Relaxed structures from a DFT study of the aqueous cleavage of the Si-O bond of Si(OH)3-OSiH3 (a cluster model of SiO2) by F⁻; 3 further explicit waters

They can include metastable forms and fragments. Learned potentials proposed many of the starting structures.

The reactants' complex (1 F, 12 H, 7 O and 2 Si atoms, charge -1, singlet), relaxed in B3LYP-D4 in a continuum of water:
22
pbc="F F F"
O -1.222 0.287 0.806
Si -0.227 -0.962 0.455
O -0.31 -1.385 -1.121
O 1.31 -0.663 0.92
O -0.744 -2.248 1.311
Si -1.724 -2.762 2.527
F 1.134 2.376 -1.767
O -0.319 0.591 -2.917
O 2.849 0.761 -0.733
O -0.328 2.753 0.315
H -0.891 1.215 0.648
H -0.331 -0.654 -1.801
H 1.9 -0.152 0.298
H -1.393 -2.056 3.789
H -1.508 -4.217 2.701
H -3.145 -2.508 2.185
H -1.207 0.963 -3.03
H 0.224 1.324 -2.499
H 2.214 1.401 -1.175
H 3.202 0.215 -1.451
H 0.267 2.651 -0.486
H 0.25 3.072 1.025

The products' complex (1 F, 12 H, 7 O and 2 Si atoms, charge -1, singlet), relaxed in B3LYP-D4 in a continuum of water:
22
pbc="F F F"
O 0.632 -0.243 -3.088
Si 1.247 -0.93 -1.749
O 0.276 -2.115 -1.207
O 1.685 0.112 -0.597
O 0.146 0.403 1.401
Si 0.433 1.362 2.67
F 2.61 -1.609 -2.3
O -0.146 -2.199 1.421
O -1.474 1.32 -2.593
O -2.048 0.614 -0.048
H -0.154 0.358 -2.956
H 0.151 -2.227 -0.221
H 1.08 0.256 0.225
H 1.757 2.049 2.573
H 0.437 0.608 3.96
H -0.597 2.437 2.811
H -0.028 -1.205 1.533
H 0.571 -2.605 1.931
H -1.232 2.259 -2.581
H -1.697 1.096 -1.648
H -1.222 0.539 0.521
H -2.426 -0.278 -0.058

An intermediate (1 F, 12 H, 7 O and 2 Si atoms, charge -1, singlet), relaxed in B3LYP-D4 in a continuum of water:
22
pbc="F F F"
O -0.841 0.703 -1.49
Si 0.262 1.351 -0.389
O -0.147 1.421 1.249
O 1.717 1.992 -0.937
O 1.001 -0.209 -0.164
Si 2.303 -0.886 -0.889
F -0.494 2.932 -0.606
O -0.436 -2.199 1.123
O -1.636 -0.305 2.789
O -1.906 -1.856 -1.271
H -1.472 1.358 -1.825
H -0.572 2.262 1.474
H 1.654 2.919 -1.205
H 2.289 -0.701 -2.363
H 2.26 -2.344 -0.604
H 3.586 -0.356 -0.36
H 0.114 -1.495 0.706
H -0.952 -1.698 1.793
H -1.122 0.329 2.23
H -2.564 -0.139 2.564
H -1.551 -0.948 -1.402
H -1.492 -2.128 -0.424
